Relaxed structures: I41/amd Mo2N(101) on F-43m BP(110)

3 cells of Mo2N(101) on 4 of BP(110), with [1-3-1] along [1-1-1]; the film is strained by +0.8% and +0.3% in the plane and +0.0% along its normal. The learned potential PET-MAD placed the film on the substrate, for up to three pairs of terminations. DFT then relaxed up to 6 Å on each side of the interface, with the rest of the substrate held and the rest of the film rigid, and the same atoms of each slab alone.

The interface (56 B, 48 Mo, 24 N and 56 P atoms), relaxed in r2SCAN+rVV10:
184
Lattice="6.4021 4.527 0 -6.4021 4.527 0 0 0 50.4" pbc="T T F"
P 0.001 1.087 7.111
P -3.201 5.614 7.111
P 0.001 5.614 7.111
P 3.201 5.614 7.111
B -1.599 2.029 7.582
B 1.602 2.029 7.582
B -1.6 6.556 7.582
B 1.602 6.556 7.582
B 0 0.004 8.83
B -3.201 4.531 8.83
B 0 4.531 8.83
B 3.201 4.531 8.83
P -4.801 3.427 8.852
P -1.6 3.427 8.852
P 1.601 3.427 8.852
P 4.802 3.427 8.852
P 0.001 1.128 10.45
P -3.2 5.655 10.45
P 0.001 5.655 10.45
P 3.202 5.655 10.45
B -1.599 2.262 10.463
B 1.601 2.262 10.463
B -1.6 6.789 10.463
B 1.602 6.789 10.463
B 0 0 12.056
P -4.802 3.395 12.056
P -1.601 3.395 12.056
P 1.601 3.395 12.056
P 4.802 3.395 12.056
B -3.201 4.527 12.056
B 0 4.527 12.056
B 3.201 4.527 12.056
P 0 1.132 13.657
B -1.6 2.264 13.657
B 1.6 2.264 13.657
P -3.201 5.659 13.657
P 0 5.659 13.657
P 3.201 5.659 13.657
B -1.601 6.79 13.657
B 1.6 6.79 13.657
B 0 0 15.257
P -4.802 3.395 15.257
P -1.601 3.395 15.257
P 1.601 3.395 15.257
P 4.802 3.395 15.257
B -3.201 4.527 15.257
B 0 4.527 15.257
B 3.201 4.527 15.257
P 0 1.132 16.858
B -1.6 2.264 16.858
B 1.6 2.264 16.858
P -3.201 5.659 16.858
P 0 5.659 16.858
P 3.201 5.659 16.858
B -1.601 6.79 16.858
B 1.6 6.79 16.858
B 0 0 18.458
P -4.802 3.395 18.458
P -1.601 3.395 18.458
P 1.601 3.395 18.458
P 4.802 3.395 18.458
B -3.201 4.527 18.458
B 0 4.527 18.458
B 3.201 4.527 18.458
P 0 1.132 20.059
B -1.6 2.264 20.059
B 1.6 2.264 20.059
P -3.201 5.659 20.059
P 0 5.659 20.059
P 3.201 5.659 20.059
B -1.601 6.79 20.059
B 1.6 6.79 20.059
B 0 0 21.659
P -4.802 3.395 21.659
P -1.601 3.395 21.659
P 1.601 3.395 21.659
P 4.802 3.395 21.659
B -3.201 4.527 21.659
B 0 4.527 21.659
B 3.201 4.527 21.659
B -1.601 6.791 23.241
P 0.001 1.124 23.276
B -1.601 2.26 23.275
B 1.599 2.258 23.259
P -3.198 5.658 23.253
P -0.003 5.658 23.252
P 3.195 5.654 23.274
B 1.598 6.79 23.262
P 4.8 3.4 24.823
P -4.795 3.392 24.869
P -1.603 3.404 24.887
P 1.591 3.393 24.863
B -3.213 4.532 24.854
B 0.007 4.531 24.852
B 3.2 4.523 24.881
B -0.001 9.048 24.884
B -1.602 6.748 26.347
P -3.224 5.669 26.449
P 0.019 5.668 26.447
P -0.041 1.115 26.522
B -1.6 2.282 26.505
B 1.562 2.251 26.465
P 3.243 5.641 26.521
B 1.637 6.774 26.468
B -3.185 4.59 28.039
B -0.016 4.59 28.039
P -1.601 7.747 27.987
P -4.804 3.433 28.106
P 1.604 3.434 28.106
B 3.298 4.428 28.109
B -0.096 8.954 28.11
P -1.601 3.358 28.211
Mo 0.742 1.535 29.461
Mo -1.601 5.612 29.523
Mo 2.455 6.058 29.462
Mo 4.8 4.458 30.169
Mo -3.821 4.421 30.314
Mo 0.618 4.42 30.314
Mo -1.602 2.735 30.658
N -1.602 7.085 31.037
N 0.463 2.506 31.193
N 2.735 7.033 31.192
Mo 2.715 2.585 31.334
Mo 0.483 7.112 31.335
N 4.8 5.461 31.972
Mo 0.515 0.666 32.194
N -3.729 5.205 32.205
N 0.523 5.205 32.205
Mo 2.683 5.194 32.194
Mo -1.603 5.294 32.169
Mo 4.8 3.594 33.039
Mo -3.818 3.366 33.147
Mo 0.614 3.366 33.147
Mo -1.602 1.815 33.917
Mo -3.74 6.393 33.968
Mo 0.535 6.393 33.968
N -3.737 4.506 34.906
N 0.531 4.506 34.906
N 4.799 4.506 34.906
Mo -5.87 4.625 34.907
Mo -1.603 4.625 34.907
Mo 2.666 4.625 34.907
Mo -3.736 2.647 35.876
Mo 0.532 2.647 35.876
N -1.601 2.765 35.878
N 2.667 2.765 35.878
Mo -1.602 7.174 35.876
N 0.533 7.292 35.878
Mo -3.735 5.428 36.836
Mo 0.533 5.428 36.836
Mo 4.802 5.428 36.836
Mo -1.603 3.874 37.696
Mo 2.666 3.874 37.696
Mo 0.532 8.401 37.696
N -1.606 2.006 38.683
N 2.662 2.006 38.683
Mo 0.532 2.128 38.656
N 0.528 6.533 38.683
Mo -1.603 6.655 38.656
Mo 2.666 6.655 38.656
Mo -3.736 4.636 39.643
Mo 0.532 4.636 39.643
Mo 4.8 4.636 39.643
N -5.875 4.796 39.584
N -1.607 4.796 39.584
N 2.661 4.796 39.584
Mo -1.602 2.957 40.585
Mo 2.666 2.957 40.585
Mo 0.532 7.484 40.585
Mo 0.535 1.35 41.471
Mo -1.599 5.877 41.471
Mo 2.669 5.877 41.471
Mo -3.739 4.035 42.294
Mo 0.529 4.035 42.294
Mo 4.797 4.035 42.294
N -1.608 4.117 42.451
N 2.66 4.117 42.451
N 0.526 8.643 42.451
Mo -1.606 2.275 43.103
Mo 2.662 2.275 43.103
Mo 0.528 6.802 43.103
N 0.525 2.273 43.332
N -1.609 6.8 43.332
N 2.659 6.8 43.332

The strained slab of I41/amd Mo2N(101) alone (48 Mo and 24 N atoms), relaxed in r2SCAN+rVV10:
72
Lattice="6.4021 4.527 0 -6.4021 4.527 0 0 0 26.88" pbc="T T F"
Mo 0.522 0.565 6.51
Mo -1.612 5.092 6.51
Mo 2.656 5.092 6.51
Mo -3.745 4.122 7.474
Mo 0.523 4.122 7.474
Mo 4.791 4.122 7.474
N 0.523 2.119 7.663
N -1.611 6.646 7.663
N 2.657 6.646 7.663
Mo -1.611 2.539 8.185
Mo 2.657 2.539 8.185
Mo 0.523 7.066 8.185
N -3.746 5.24 9.146
N 0.522 5.24 9.146
N 4.79 5.24 9.146
Mo 0.522 0.657 9.197
Mo -1.612 5.184 9.197
Mo 2.657 5.184 9.197
Mo -3.746 3.392 10.159
Mo 0.523 3.392 10.159
Mo 4.79 3.392 10.159
Mo -1.611 1.886 10.945
Mo 2.657 1.886 10.945
Mo 0.523 6.413 10.945
N -3.746 4.517 11.904
N 0.522 4.517 11.904
N 4.79 4.517 11.904
Mo -5.88 4.636 11.906
Mo -1.612 4.636 11.906
Mo 2.657 4.636 11.906
Mo -3.745 2.658 12.875
Mo 0.523 2.658 12.875
N -1.61 2.776 12.876
N 2.658 2.776 12.876
Mo -1.611 7.185 12.875
N 0.524 7.303 12.876
Mo -3.744 5.439 13.834
Mo 0.524 5.439 13.834
Mo 4.792 5.439 13.834
Mo -1.612 3.886 14.694
Mo 2.657 3.886 14.694
Mo 0.523 8.412 14.694
N -1.615 2.017 15.681
N 2.652 2.017 15.681
Mo 0.522 2.14 15.654
N 0.519 6.544 15.681
Mo -1.612 6.667 15.654
Mo 2.656 6.667 15.654
Mo -3.745 4.647 16.642
Mo 0.523 4.647 16.642
Mo 4.791 4.647 16.642
N -5.884 4.808 16.583
N -1.616 4.808 16.583
N 2.652 4.808 16.583
Mo -1.611 2.968 17.583
Mo 2.657 2.968 17.583
Mo 0.523 7.495 17.583
Mo 0.526 1.361 18.469
Mo -1.608 5.888 18.469
Mo 2.66 5.888 18.469
Mo -3.748 4.046 19.292
Mo 0.52 4.046 19.292
Mo 4.788 4.046 19.292
N -1.617 4.128 19.45
N 2.651 4.128 19.45
N 0.517 8.655 19.45
Mo -1.615 2.286 20.102
Mo 2.653 2.286 20.102
Mo 0.519 6.813 20.102
N 0.516 2.284 20.33
N -1.618 6.811 20.33
N 2.65 6.811 20.33

The interface (56 B, 48 Mo, 24 N and 56 P atoms), relaxed in r2SCAN+rVV10:
184
Lattice="6.4021 4.527 0 -6.4021 4.527 0 0 0 50.4" pbc="T T F"
P 0.001 1.087 7.094
P -3.201 5.614 7.094
P 0.001 5.614 7.094
P 3.201 5.614 7.094
B -1.599 2.029 7.564
B 1.602 2.029 7.564
B -1.6 6.556 7.564
B 1.602 6.556 7.564
B 0 0.004 8.812
P -4.801 3.427 8.835
P -1.6 3.427 8.835
P 1.601 3.427 8.835
P 4.802 3.427 8.835
B -3.201 4.531 8.812
B 0 4.531 8.812
B 3.201 4.531 8.812
P 0.001 1.128 10.432
B -1.599 2.262 10.445
B 1.601 2.262 10.445
P -3.2 5.655 10.432
P 0.001 5.655 10.432
P 3.202 5.655 10.432
B -1.6 6.789 10.445
B 1.602 6.789 10.445
B 0 0 12.039
P -4.802 3.395 12.039
P -1.601 3.395 12.039
P 1.601 3.395 12.039
P 4.802 3.395 12.039
B -3.201 4.527 12.039
B 0 4.527 12.039
B 3.201 4.527 12.039
P 0 1.132 13.639
B -1.6 2.264 13.639
B 1.6 2.264 13.639
P -3.201 5.659 13.639
P 0 5.659 13.639
P 3.201 5.659 13.639
B -1.601 6.79 13.639
B 1.6 6.79 13.639
B 0 0 15.24
P -4.802 3.395 15.24
P -1.601 3.395 15.24
P 1.601 3.395 15.24
P 4.802 3.395 15.24
B -3.201 4.527 15.24
B 0 4.527 15.24
B 3.201 4.527 15.24
P 0 1.132 16.84
B -1.6 2.264 16.84
B 1.6 2.264 16.84
P -3.201 5.659 16.84
P 0 5.659 16.84
P 3.201 5.659 16.84
B -1.601 6.79 16.84
B 1.6 6.79 16.84
B 0 0 18.441
P -4.802 3.395 18.441
P -1.601 3.395 18.441
P 1.601 3.395 18.441
P 4.802 3.395 18.441
B -3.201 4.527 18.441
B 0 4.527 18.441
B 3.201 4.527 18.441
P 0 1.132 20.041
B -1.6 2.264 20.041
B 1.6 2.264 20.041
P -3.201 5.659 20.041
P 0 5.659 20.041
P 3.201 5.659 20.041
B -1.601 6.79 20.041
B 1.6 6.79 20.041
B 0 0 21.642
P -4.802 3.395 21.642
P -1.601 3.395 21.642
P 1.601 3.395 21.642
P 4.802 3.395 21.642
B -3.201 4.527 21.642
B 0 4.527 21.642
B 3.201 4.527 21.642
B -1.6 2.264 23.242
P 0.004 5.659 23.231
P 3.197 5.66 23.231
B -1.602 6.79 23.242
B 1.6 6.789 23.229
P -0.001 1.129 23.255
B 1.6 2.262 23.263
P -3.201 5.656 23.255
P -4.802 3.401 24.816
P -1.586 3.406 24.837
P 4.786 3.405 24.837
B 0.003 4.531 24.831
B 3.197 4.531 24.83
P 1.6 3.387 24.887
B -6.389 4.524 24.86
B -3.215 4.524 24.861
B -1.552 2.239 26.404
P -0.026 5.713 26.373
P 3.228 5.713 26.373
B -1.649 6.765 26.404
B 1.601 6.792 26.379
P 0.016 1.084 26.516
P -3.219 5.612 26.517
B 1.599 2.294 26.561
P -1.472 3.337 28.01
P 4.673 3.336 28.009
B -0.123 4.743 28.031
B 3.325 4.743 28.031
B -3.162 4.35 28.075
P 1.601 7.783 28.063
B -0.039 8.877 28.075
P 1.601 3.674 28.161
N -0.508 5.546 29.291
N 3.71 5.546 29.291
N 1.601 1.304 29.589
Mo -0.459 1.382 29.643
Mo -2.741 5.91 29.643
Mo 1.601 5.811 29.664
Mo -2.725 3.004 30.215
Mo -0.475 7.532 30.216
Mo 1.601 3.111 30.549
Mo -0.581 4.849 31.234
Mo 3.782 4.849 31.234
Mo -4.803 4.925 31.377
Mo 1.601 6.472 32.136
Mo -0.57 2.03 32.167
N -2.679 2.196 32.174
Mo -2.631 6.556 32.167
N -0.522 6.723 32.174
N 1.601 2.207 32.393
N -4.801 3.793 33.157
N -0.54 3.866 33.162
N 3.742 3.866 33.162
Mo -2.663 4.016 33.238
Mo -0.537 8.543 33.237
Mo 1.601 4.063 33.294
Mo -4.801 5.653 34.11
Mo -0.535 5.697 34.126
Mo 3.737 5.697 34.126
Mo -0.534 2.763 34.988
Mo 3.734 2.763 34.988
Mo 1.6 7.29 34.988
Mo -2.668 4.509 35.948
Mo 1.6 4.509 35.948
Mo 5.868 4.509 35.948
N -4.802 4.628 35.947
N -0.534 4.628 35.947
N 3.734 4.628 35.947
N -0.533 1.842 36.919
Mo -2.667 1.96 36.917
Mo 1.601 1.96 36.917
N -2.667 6.369 36.919
N 1.602 6.369 36.919
Mo -0.533 6.487 36.917
Mo -4.8 3.706 37.877
Mo -0.532 3.706 37.877
Mo 3.736 3.706 37.877
Mo -0.531 0.749 38.724
Mo -2.665 5.276 38.724
Mo 1.603 5.276 38.724
Mo -2.666 2.467 39.559
Mo 1.602 2.467 39.559
Mo -0.532 6.994 39.559
N -0.536 2.613 39.674
N -2.67 7.14 39.674
N 1.598 7.14 39.674
N -2.67 4.278 40.617
N 1.598 4.278 40.617
N 5.866 4.278 40.617
Mo -4.798 4.434 40.747
Mo -0.529 4.434 40.747
Mo 3.739 4.434 40.747
Mo -0.527 1.648 41.604
Mo -2.661 6.175 41.604
Mo 1.607 6.175 41.604
Mo -2.664 3.221 42.379
Mo 1.604 3.221 42.379
Mo -0.53 7.748 42.379
Mo -4.801 5.204 43.174
Mo -0.533 5.204 43.174
Mo 3.735 5.204 43.174
N -0.534 0.423 43.374
N -2.668 4.95 43.374
N 1.6 4.95 43.374

The strained slab of I41/amd Mo2N(101) alone (48 Mo and 24 N atoms), relaxed in r2SCAN+rVV10:
72
Lattice="6.4021 4.527 0 -6.4021 4.527 0 0 0 28" pbc="T T F"
N 1.599 1.505 7.043
N -0.535 6.032 7.043
N 3.733 6.032 7.043
Mo -0.535 1.349 7.229
Mo -2.669 5.876 7.229
Mo 1.599 5.876 7.229
Mo -2.669 3.229 8.085
Mo 1.599 3.229 8.085
Mo -0.535 7.756 8.085
Mo -4.803 4.776 8.685
Mo -0.535 4.776 8.685
Mo 3.733 4.776 8.685
Mo -0.536 2.024 9.641
Mo -2.67 6.551 9.641
Mo 1.598 6.551 9.641
N -2.67 2.077 9.786
N 1.598 2.077 9.786
N -0.536 6.604 9.786
N -4.803 3.883 10.724
N -0.535 3.883 10.724
N 3.732 3.883 10.724
Mo -2.669 3.939 10.827
Mo 1.599 3.939 10.827
Mo -0.535 8.466 10.827
Mo 1.599 1.186 11.73
Mo -0.535 5.713 11.73
Mo 3.733 5.713 11.73
Mo -0.535 2.771 12.56
Mo 3.732 2.771 12.56
Mo 1.599 7.298 12.56
Mo -2.67 4.517 13.52
Mo 1.599 4.517 13.52
Mo 5.867 4.517 13.52
N -4.804 4.636 13.518
N -0.536 4.636 13.518
N 3.732 4.636 13.518
N -0.534 1.85 14.491
Mo -2.669 1.968 14.489
Mo 1.599 1.968 14.489
N -2.668 6.377 14.491
N 1.6 6.377 14.491
Mo -0.535 6.495 14.489
Mo -4.802 3.714 15.448
Mo -0.534 3.714 15.448
Mo 3.734 3.714 15.448
Mo -0.533 0.757 16.295
Mo -2.667 5.284 16.295
Mo 1.601 5.284 16.295
Mo -2.667 2.475 17.13
Mo 1.601 2.475 17.13
Mo -0.533 7.002 17.13
N -0.538 2.621 17.246
N -2.672 7.148 17.246
N 1.596 7.148 17.246
N -2.672 4.287 18.189
N 1.596 4.287 18.189
N 5.864 4.287 18.189
Mo -4.799 4.443 18.318
Mo -0.531 4.443 18.318
Mo 3.737 4.443 18.318
Mo -0.529 1.656 19.176
Mo -2.663 6.183 19.176
Mo 1.605 6.183 19.176
Mo -2.666 3.229 19.95
Mo 1.602 3.229 19.95
Mo -0.532 7.756 19.95
Mo -4.803 5.212 20.745
Mo -0.535 5.212 20.745
Mo 3.733 5.212 20.745
N -0.536 0.431 20.945
N -2.67 4.958 20.945
N 1.598 4.958 20.945

The interface (56 B, 48 Mo, 24 N and 56 P atoms), relaxed in r2SCAN+rVV10:
184
Lattice="6.4021 4.527 0 -6.4021 4.527 0 0 0 50.4" pbc="T T F"
P 0.001 1.087 7.093
P -3.201 5.614 7.093
P 0.001 5.614 7.093
P 3.201 5.614 7.093
B -1.599 2.029 7.564
B 1.602 2.029 7.564
B -1.6 6.556 7.564
B 1.602 6.556 7.564
B 0 0.004 8.812
P -4.801 3.427 8.834
P -1.6 3.427 8.834
P 1.601 3.427 8.834
P 4.802 3.427 8.834
B -3.201 4.531 8.812
B 0 4.531 8.812
B 3.201 4.531 8.812
P 0.001 1.128 10.432
B -1.599 2.262 10.445
B 1.601 2.262 10.445
P -3.2 5.655 10.432
P 0.001 5.655 10.432
P 3.202 5.655 10.432
B -1.6 6.789 10.445
B 1.602 6.789 10.445
B 0 0 12.038
P -4.802 3.395 12.038
P -1.601 3.395 12.038
P 1.601 3.395 12.038
P 4.802 3.395 12.038
B -3.201 4.527 12.038
B 0 4.527 12.038
B 3.201 4.527 12.038
P 0 1.132 13.639
B -1.6 2.264 13.639
B 1.6 2.264 13.639
P -3.201 5.659 13.639
P 0 5.659 13.639
P 3.201 5.659 13.639
B -1.601 6.79 13.639
B 1.6 6.79 13.639
B 0 0 15.239
P -4.802 3.395 15.239
P -1.601 3.395 15.239
P 1.601 3.395 15.239
P 4.802 3.395 15.239
B -3.201 4.527 15.239
B 0 4.527 15.239
B 3.201 4.527 15.239
P 0 1.132 16.84
B -1.6 2.264 16.84
B 1.6 2.264 16.84
P -3.201 5.659 16.84
P 0 5.659 16.84
P 3.201 5.659 16.84
B -1.601 6.79 16.84
B 1.6 6.79 16.84
B 0 0 18.44
P -4.802 3.395 18.44
P -1.601 3.395 18.44
P 1.601 3.395 18.44
P 4.802 3.395 18.44
B -3.201 4.527 18.44
B 0 4.527 18.44
B 3.201 4.527 18.44
P 0 1.132 20.041
B -1.6 2.264 20.041
B 1.6 2.264 20.041
P -3.201 5.659 20.041
P 0 5.659 20.041
P 3.201 5.659 20.041
B -1.601 6.79 20.041
B 1.6 6.79 20.041
B 0 0 21.641
P -4.802 3.395 21.641
P -1.601 3.395 21.641
P 1.601 3.395 21.641
P 4.802 3.395 21.641
B -3.201 4.527 21.641
B 0 4.527 21.641
B 3.201 4.527 21.641
P -0.002 1.134 23.25
B -1.605 2.262 23.237
P -3.2 5.661 23.25
P 0.002 5.654 23.24
P 3.197 5.654 23.24
B -1.598 6.79 23.238
B 1.6 6.784 23.219
B 1.6 2.264 23.262
P -1.597 3.396 24.833
P 4.795 3.396 24.835
B -6.387 4.525 24.849
B -3.218 4.525 24.85
B -0.006 4.518 24.845
B 3.204 4.518 24.845
P 1.599 7.92 24.796
P 1.6 3.389 24.89
B 1.598 6.772 26.341
B -1.558 2.23 26.398
P -0.026 5.69 26.406
P 3.223 5.691 26.406
B -1.646 6.757 26.401
P 0.024 1.098 26.498
P -3.227 5.624 26.501
B 1.599 2.299 26.557
P -1.521 3.355 27.973
P 4.72 3.36 27.975
B -3.186 4.363 28.042
P 1.597 7.777 27.965
B -0.018 8.895 28.039
B -0.114 4.727 28.102
B 3.309 4.727 28.101
P 1.598 3.639 28.197
N -0.514 5.555 29.391
N 3.701 5.558 29.391
N 1.594 1.248 29.742
Mo -0.54 1.256 29.735
Mo -2.678 5.782 29.736
Mo 1.594 5.87 29.73
Mo -2.546 2.999 30.324
Mo -0.671 7.524 30.328
N 1.591 7.604 30.645
Mo 1.595 3.046 30.668
N -0.509 3.113 30.675
N 3.695 3.115 30.674
Mo -0.53 4.982 31.424
Mo 3.72 4.984 31.425
Mo -4.808 4.906 31.495
Mo 1.592 6.466 32.332
Mo -0.482 1.935 32.366
Mo -2.732 6.461 32.367
Mo -2.675 3.609 33.247
Mo -0.543 8.136 33.248
Mo 1.593 3.641 33.311
N -0.553 3.817 33.269
N 3.736 3.817 33.269
N -4.811 3.77 33.352
N -0.536 0.913 34.278
N -2.678 5.44 34.277
N 1.594 5.478 34.28
Mo -4.808 5.631 34.282
Mo -0.54 5.623 34.296
Mo 3.728 5.623 34.297
Mo -0.539 2.823 35.194
Mo 3.729 2.823 35.194
Mo 1.595 7.35 35.194
Mo -2.675 4.377 36.054
Mo 1.593 4.377 36.054
Mo 5.862 4.377 36.054
Mo 1.594 1.596 37.014
N -0.541 1.714 37.013
Mo -0.541 6.123 37.014
Mo 3.728 6.123 37.014
N -2.675 6.241 37.013
N 1.593 6.241 37.013
N -2.673 3.455 37.985
N 1.595 3.455 37.985
Mo -4.808 3.573 37.983
Mo -0.54 3.573 37.983
Mo 3.728 3.573 37.983
N -0.539 7.982 37.985
Mo -0.538 0.833 38.955
Mo -2.672 5.36 38.955
Mo 1.596 5.36 38.955
Mo -2.673 2.345 39.724
Mo 1.595 2.345 39.724
Mo -0.539 6.872 39.724
Mo -4.809 4.14 40.665
Mo -0.541 4.14 40.665
Mo 3.727 4.14 40.665
N -2.68 4.179 40.695
N 1.588 4.179 40.695
N 5.856 4.179 40.695
Mo -0.535 1.513 41.691
Mo -2.669 6.04 41.691
Mo 1.599 6.04 41.691
N -4.803 5.657 42.149
N -0.535 5.657 42.149
N 3.733 5.657 42.149
Mo -2.669 3.114 42.368
Mo 1.599 3.114 42.368
Mo -0.535 7.641 42.368
Mo -4.812 4.109 43.339
Mo -0.544 4.109 43.339
Mo 3.724 4.109 43.339

The strained slab of I41/amd Mo2N(101) alone (48 Mo and 24 N atoms), relaxed in r2SCAN+rVV10:
72
Lattice="6.4021 4.527 0 -6.4021 4.527 0 0 0 26.88" pbc="T T F"
N 1.593 1.221 6.563
N -0.542 5.748 6.563
N 3.727 5.748 6.563
Mo -0.541 1.225 6.767
Mo -2.676 5.752 6.767
Mo 1.592 5.752 6.767
N -0.541 3.088 7.468
N 3.727 3.088 7.469
N 1.593 7.615 7.468
Mo -2.675 3.036 7.598
Mo 1.593 3.036 7.598
Mo -0.541 7.563 7.598
Mo -4.809 4.868 8.419
Mo -0.541 4.868 8.419
Mo 3.727 4.868 8.419
Mo -0.541 1.916 9.318
Mo -2.675 6.442 9.318
Mo 1.593 6.443 9.318
Mo -2.675 3.612 10.219
Mo 1.593 3.612 10.219
Mo -0.541 8.139 10.219
N -4.81 3.768 10.296
N -0.541 3.768 10.296
N 3.727 3.768 10.296
N -0.541 0.926 11.223
N -2.675 5.454 11.223
N 1.593 5.454 11.223
Mo -4.809 5.633 11.246
Mo -0.541 5.633 11.247
Mo 3.727 5.633 11.246
Mo -0.54 2.81 12.175
Mo 3.728 2.81 12.175
Mo 1.594 7.337 12.175
Mo -2.676 4.363 13.035
Mo 1.592 4.363 13.035
Mo 5.86 4.363 13.035
Mo 1.592 1.582 13.995
N -0.542 1.701 13.993
Mo -0.542 6.109 13.995
Mo 3.726 6.109 13.995
N -2.676 6.228 13.993
N 1.592 6.228 13.993
N -2.675 3.442 14.966
N 1.593 3.442 14.966
Mo -4.809 3.56 14.964
Mo -0.541 3.56 14.964
Mo 3.727 3.56 14.964
N -0.541 7.969 14.966
Mo -0.54 0.819 15.936
Mo -2.674 5.346 15.936
Mo 1.594 5.346 15.936
Mo -2.674 2.332 16.705
Mo 1.594 2.332 16.705
Mo -0.54 6.859 16.705
Mo -4.811 4.126 17.646
Mo -0.543 4.126 17.646
Mo 3.725 4.126 17.646
N -2.682 4.165 17.676
N 1.586 4.165 17.676
N 5.854 4.165 17.676
Mo -0.537 1.499 18.671
Mo -2.671 6.026 18.671
Mo 1.597 6.026 18.671
N -4.805 5.643 19.13
N -0.536 5.643 19.13
N 3.732 5.643 19.13
Mo -2.67 3.101 19.349
Mo 1.598 3.101 19.349
Mo -0.536 7.628 19.349
Mo -4.814 4.096 20.319
Mo -0.546 4.096 20.319
Mo 3.722 4.096 20.319
